Relaxed structures from a DFT study of the etch step (*Si)2GeF2 + HF(g) → (*Si)GeF3 + *SiH (HF breaking the Ge-Si back bond; once the site has reacted with 1 HF) on Si0.5Ge0.5(100)-(2×1), with one H on each dimer atom

They can include metastable forms and reference structures, such as a clean host or a free molecule. Learned potentials proposed many of the starting structures, and made any amorphous part.

A slab (F3Ge28H25Si28), relaxed in r2SCAN+rVV10 with the first 32 atoms held:
84
Lattice="11.0667 0 0 0 11.0667 0 0 0 25" pbc="T T F"
H 3.598 0.842 6.015
H 9.121 0.841 6.005
H 4.704 1.916 6.021
H 10.257 1.954 6.036
H 0.807 3.582 6.037
H 6.372 3.599 6.016
H 1.93 4.685 6.029
H 7.483 4.721 6.046
H 9.133 6.326 6.044
H 3.584 6.371 6
H 4.724 7.489 6.036
H 10.237 7.505 6.044
H 0.831 9.102 6.049
H 6.342 9.119 6.042
H 1.928 10.234 6.016
H 7.467 10.225 6.018
Ge 2.767 0 6.959
Ge 8.3 0 6.959
Si 0 2.767 6.959
Ge 5.533 2.767 6.959
Ge 2.767 5.533 6.959
Si 8.3 5.533 6.959
Si 0 8.3 6.959
Si 5.533 8.3 6.959
Si 1.383 1.383 8.343
Ge 6.917 1.383 8.343
Si 4.15 4.15 8.343
Ge 9.683 4.15 8.343
Si 1.383 6.917 8.343
Si 6.917 6.917 8.343
Ge 4.15 9.683 8.343
Ge 9.683 9.683 8.343
Si 2.724 2.807 9.676
Si 0.054 5.509 9.706
Ge 5.553 5.527 9.724
Ge 2.741 8.284 9.738
Si 8.253 8.306 9.689
Si 5.546 11.049 9.715
Ge 0.006 0.024 9.76
Ge 8.326 2.76 9.781
Ge 4.115 1.383 10.988
Ge 9.659 6.899 10.982
Si 1.373 4.13 11.141
Si 6.958 4.181 11.101
Si 1.382 9.676 11.093
Si 9.716 1.403 11.178
Ge 4.16 6.92 11.18
Ge 6.895 9.662 11.171
Ge 5.536 2.78 12.366
Si 8.324 5.571 12.418
Ge 11.029 8.272 12.412
Si 2.767 11.049 12.364
Si 0.021 2.741 12.544
Ge 8.323 0.043 12.586
Ge 2.753 5.518 12.595
Si 5.488 8.307 12.623
Si 1.459 1.3 13.806
Si 6.894 6.809 13.835
Ge 6.818 1.439 13.935
Ge 4.229 4.087 13.94
Ge 9.663 4.195 13.866
Si 9.819 9.729 13.853
Si 4.062 9.774 13.863
Ge 1.313 6.966 13.96
Ge 8.314 8.322 15.035
Si 4.983 0.465 15.115
Ge 3.258 2.188 15.124
Si 0.53 10.624 15.088
Ge 7.787 3.305 15.165
Si 6.061 5.043 15.157
Ge 2.252 8.881 15.158
Si 0.148 5.35 15.264
H 1.18 4.329 15.605
F 7.208 9.458 15.888
H 5.911 8.685 16.391
H 5.296 0.107 16.525
H 5.726 5.436 16.549
H 10.629 5.847 16.528
F 9.003 7.589 16.458
F 5.177 8.096 16.473
H 0.135 11.043 16.463
H 2.83 2.524 16.559
H 8.193 2.95 16.602
H 2.6 8.565 16.612

A slab (F3Ge28H25Si28), relaxed in r2SCAN+rVV10 with the first 32 atoms held:
84
Lattice="11.0667 0 0 0 11.0667 0 0 0 25" pbc="T T F"
H 3.598 0.842 6.015
H 9.121 0.841 6.005
H 4.704 1.916 6.021
H 10.257 1.954 6.036
H 0.807 3.582 6.037
H 6.372 3.599 6.016
H 1.93 4.685 6.029
H 7.483 4.721 6.046
H 9.133 6.326 6.044
H 3.584 6.371 6
H 4.724 7.489 6.036
H 10.237 7.505 6.044
H 0.831 9.102 6.049
H 6.342 9.119 6.042
H 1.928 10.234 6.016
H 7.467 10.225 6.018
Ge 2.767 0 6.959
Ge 8.3 0 6.959
Si 0 2.767 6.959
Ge 5.533 2.767 6.959
Ge 2.767 5.533 6.959
Si 8.3 5.533 6.959
Si 0 8.3 6.959
Si 5.533 8.3 6.959
Si 1.383 1.383 8.343
Ge 6.917 1.383 8.343
Si 4.15 4.15 8.343
Ge 9.683 4.15 8.343
Si 1.383 6.917 8.343
Si 6.917 6.917 8.343
Ge 4.15 9.683 8.343
Ge 9.683 9.683 8.343
Si 2.725 2.807 9.676
Si 0.053 5.509 9.706
Ge 5.551 5.528 9.722
Ge 2.736 8.286 9.737
Si 8.256 8.306 9.689
Si 5.547 11.048 9.716
Ge 0.003 0.027 9.76
Ge 8.324 2.758 9.782
Ge 4.117 1.383 10.988
Ge 9.66 6.901 10.983
Si 1.371 4.127 11.138
Si 6.953 4.179 11.097
Si 1.377 9.679 11.092
Si 9.714 1.405 11.183
Ge 4.159 6.925 11.177
Ge 6.905 9.667 11.174
Ge 5.539 2.777 12.367
Si 8.325 5.564 12.409
Ge 11.028 8.276 12.415
Si 2.766 11.05 12.361
Si 0.024 2.736 12.549
Ge 8.333 0.045 12.604
Ge 2.756 5.51 12.585
Si 5.494 8.309 12.614
Si 1.461 1.297 13.811
Si 6.896 6.801 13.825
Ge 6.814 1.442 13.946
Ge 4.222 4.082 13.933
Ge 9.66 4.194 13.861
Ge 1.323 6.961 13.942
Si 9.827 9.717 13.879
Si 4.078 9.784 13.854
Ge 8.207 8.401 15.034
Si 4.982 0.467 15.135
Ge 3.255 2.191 15.128
Ge 2.278 8.869 15.144
Si 0.549 10.614 15.103
Ge 7.782 3.313 15.174
Si 6.046 5.047 15.151
Si 0.043 5.457 15.268
F 7.02 9.573 15.597
H 0.994 4.498 15.898
H 10.356 6.144 16.346
H 5.698 5.475 16.531
H 0.169 11.027 16.484
H 5.265 0.122 16.551
H 2.814 2.545 16.555
H 8.182 2.976 16.617
F 8.705 7.847 16.645
H 2.671 8.536 16.588
H 7.388 7.6 17.691
F 6.564 7.398 18.086

A slab (F3Ge28H25Si28), relaxed in r2SCAN+rVV10 with the first 32 atoms held:
84
Lattice="11.0667 0 0 0 11.0667 0 0 0 25" pbc="T T F"
H 3.598 0.842 6.015
H 9.121 0.841 6.005
H 4.704 1.916 6.021
H 10.257 1.954 6.036
H 0.807 3.582 6.037
H 6.372 3.599 6.016
H 1.93 4.685 6.029
H 7.483 4.721 6.046
H 9.133 6.326 6.044
H 3.584 6.371 6
H 4.724 7.489 6.036
H 10.237 7.505 6.044
H 0.831 9.102 6.049
H 6.342 9.119 6.042
H 1.928 10.234 6.016
H 7.467 10.225 6.018
Ge 2.767 0 6.959
Ge 8.3 0 6.959
Si 0 2.767 6.959
Ge 5.533 2.767 6.959
Ge 2.767 5.533 6.959
Si 8.3 5.533 6.959
Si 0 8.3 6.959
Si 5.533 8.3 6.959
Si 1.383 1.383 8.343
Ge 6.917 1.383 8.343
Si 4.15 4.15 8.343
Ge 9.683 4.15 8.343
Si 1.383 6.917 8.343
Si 6.917 6.917 8.343
Ge 4.15 9.683 8.343
Ge 9.683 9.683 8.343
Si 2.725 2.807 9.676
Si 0.054 5.509 9.706
Ge 5.55 5.528 9.722
Ge 2.735 8.286 9.737
Si 8.256 8.307 9.689
Si 5.547 11.049 9.716
Ge 0.003 0.027 9.76
Ge 8.325 2.757 9.781
Ge 4.117 1.384 10.99
Ge 9.662 6.901 10.981
Si 1.372 4.126 11.139
Si 6.952 4.177 11.094
Si 1.377 9.68 11.092
Si 9.714 1.404 11.184
Ge 4.159 6.925 11.176
Ge 6.906 9.668 11.174
Ge 5.538 2.779 12.37
Si 8.328 5.559 12.402
Ge 11.027 8.278 12.415
Si 2.766 11.051 12.362
Si 0.025 2.736 12.55
Ge 8.333 0.045 12.607
Ge 2.756 5.51 12.586
Si 5.494 8.31 12.613
Si 1.461 1.296 13.814
Si 6.9 6.797 13.812
Ge 6.812 1.442 13.947
Ge 4.22 4.082 13.939
Ge 9.661 4.194 13.86
Ge 1.323 6.963 13.941
Si 9.826 9.715 13.883
Si 4.079 9.786 13.855
Ge 8.201 8.395 15.031
Si 4.984 0.465 15.141
Ge 3.255 2.188 15.133
Si 6.054 5.047 15.143
Ge 2.277 8.87 15.142
Si 0.548 10.614 15.106
Ge 7.786 3.31 15.174
Si 0.027 5.475 15.268
F 6.992 9.567 15.548
H 0.965 4.527 15.933
H 10.318 6.183 16.317
H 5.714 5.491 16.523
H 0.168 11.026 16.487
H 5.271 0.118 16.555
H 2.81 2.547 16.558
H 8.185 2.976 16.618
H 2.67 8.534 16.586
F 8.655 7.873 16.661
H 7.785 8.586 17.979
F 7.292 8.997 18.654

A slab (F3Ge28H25Si28), relaxed in r2SCAN+rVV10 with the first 32 atoms held:
84
Lattice="11.0667 0 0 0 11.0667 0 0 0 25" pbc="T T F"
H 3.598 0.842 6.015
H 9.121 0.841 6.005
H 4.704 1.916 6.021
H 10.257 1.954 6.036
H 0.807 3.582 6.037
H 6.372 3.599 6.016
H 1.93 4.685 6.029
H 7.483 4.721 6.046
H 9.133 6.326 6.044
H 3.584 6.371 6
H 4.724 7.489 6.036
H 10.237 7.505 6.044
H 0.831 9.102 6.049
H 6.342 9.119 6.042
H 1.928 10.234 6.016
H 7.467 10.225 6.018
Ge 2.767 0 6.959
Ge 8.3 0 6.959
Si 0 2.767 6.959
Ge 5.533 2.767 6.959
Ge 2.767 5.533 6.959
Si 8.3 5.533 6.959
Si 0 8.3 6.959
Si 5.533 8.3 6.959
Si 1.383 1.383 8.343
Ge 6.917 1.383 8.343
Si 4.15 4.15 8.343
Ge 9.683 4.15 8.343
Si 1.383 6.917 8.343
Si 6.917 6.917 8.343
Ge 4.15 9.683 8.343
Ge 9.683 9.683 8.343
Si 2.725 2.808 9.675
Si 0.054 5.511 9.706
Ge 5.55 5.528 9.722
Ge 2.734 8.286 9.738
Si 8.256 8.307 9.689
Si 5.549 11.049 9.716
Ge 0.005 0.023 9.76
Ge 8.326 2.755 9.781
Ge 4.117 1.384 10.985
Ge 9.666 6.906 10.987
Si 1.372 4.13 11.139
Si 6.954 4.178 11.093
Si 1.376 9.676 11.098
Si 9.714 1.397 11.181
Ge 4.153 6.921 11.177
Ge 6.907 9.667 11.174
Ge 5.538 2.779 12.366
Si 8.329 5.563 12.402
Ge 11.026 8.279 12.435
Si 2.768 11.051 12.357
Si 0.025 2.732 12.538
Ge 8.335 0.04 12.61
Ge 2.747 5.519 12.596
Si 5.488 8.311 12.605
Si 1.458 1.292 13.803
Ge 9.663 4.187 13.848
Si 6.892 6.8 13.804
Si 4.073 9.78 13.847
Ge 6.813 1.441 13.944
Ge 4.219 4.082 13.934
Si 9.825 9.721 13.905
Ge 1.318 6.97 13.973
Ge 8.199 8.38 15.033
Si 4.981 0.463 15.123
Ge 3.253 2.184 15.12
Si 6.053 5.047 15.137
Si 0.554 10.626 15.122
Ge 7.787 3.313 15.163
Ge 2.28 8.882 15.163
Si 0.08 5.397 15.264
F 7.025 9.522 15.675
H 1.067 4.406 15.78
H 10.416 5.96 16.422
H 0.185 0.025 16.485
H 5.268 0.117 16.538
H 2.815 2.535 16.549
H 5.714 5.489 16.518
H 8.193 2.979 16.606
F 8.725 7.728 16.608
H 2.714 8.556 16.594
H 10.179 8.129 17.151
F 0.003 8.405 17.291

A slab (F3Ge28H25Si28), relaxed in r2SCAN+rVV10 with the first 32 atoms held:
84
Lattice="11.0667 0 0 0 11.0667 0 0 0 25" pbc="T T F"
H 3.598 0.842 6.015
H 9.121 0.841 6.006
H 4.704 1.916 6.021
H 10.257 1.954 6.036
H 0.807 3.582 6.037
H 6.372 3.599 6.017
H 1.93 4.685 6.029
H 7.483 4.721 6.046
H 9.133 6.326 6.044
H 3.584 6.371 6
H 4.724 7.488 6.036
H 10.237 7.505 6.044
H 0.831 9.102 6.049
H 6.342 9.119 6.042
H 1.928 10.234 6.017
H 7.467 10.225 6.018
Ge 2.767 0 6.959
Ge 8.3 0 6.959
Si 0 2.767 6.959
Ge 5.533 2.767 6.959
Ge 2.767 5.533 6.959
Si 8.3 5.533 6.959
Si 0 8.3 6.959
Si 5.533 8.3 6.959
Si 1.383 1.383 8.343
Ge 6.917 1.383 8.343
Si 4.15 4.15 8.343
Ge 9.683 4.15 8.343
Si 1.383 6.917 8.343
Si 6.917 6.917 8.343
Ge 4.15 9.683 8.343
Ge 9.683 9.683 8.343
Si 2.725 2.808 9.674
Si 0.056 5.515 9.705
Ge 5.543 5.532 9.721
Si 8.26 8.306 9.69
Si 5.554 11.046 9.713
Ge 0.004 0.023 9.766
Ge 8.329 2.746 9.765
Ge 2.726 8.288 9.762
Ge 4.112 1.372 10.978
Ge 9.645 6.883 10.986
Si 1.381 4.14 11.136
Si 6.936 4.142 11.058
Si 1.339 9.668 11.135
Si 9.728 1.421 11.178
Ge 4.18 6.942 11.2
Ge 6.916 9.673 11.174
Ge 5.525 2.771 12.362
Si 8.302 5.502 12.357
Si 2.774 11.042 12.36
Si 0.041 2.755 12.548
Ge 10.973 8.24 12.482
Ge 8.33 0.079 12.591
Ge 2.759 5.524 12.595
Si 5.543 8.315 12.642
Si 1.516 1.344 13.791
Ge 9.656 4.194 13.848
Si 6.964 6.78 13.786
Ge 6.814 1.458 13.949
Ge 4.248 4.111 13.936
Si 4.1 9.788 13.855
Si 9.84 9.812 13.898
Ge 1.322 6.955 13.98
H 8.043 7.45 14.57
Si 4.985 0.48 15.139
Ge 3.286 2.229 15.13
Si 6.087 5.066 15.128
Ge 2.288 8.888 15.136
Si 0.611 10.681 15.072
Ge 7.794 3.311 15.181
Si 11.001 5.535 15.286
F 6.741 9.19 15.699
Ge 8.466 9.43 15.814
H 0.792 4.621 16.093
H 10.143 6.324 16.209
H 0.225 0.003 16.457
H 5.729 5.507 16.505
H 5.28 0.137 16.553
H 2.819 2.568 16.553
H 8.197 2.961 16.617
H 2.667 8.576 16.59
F 8.445 10.966 16.627
F 8.909 8.337 17.072
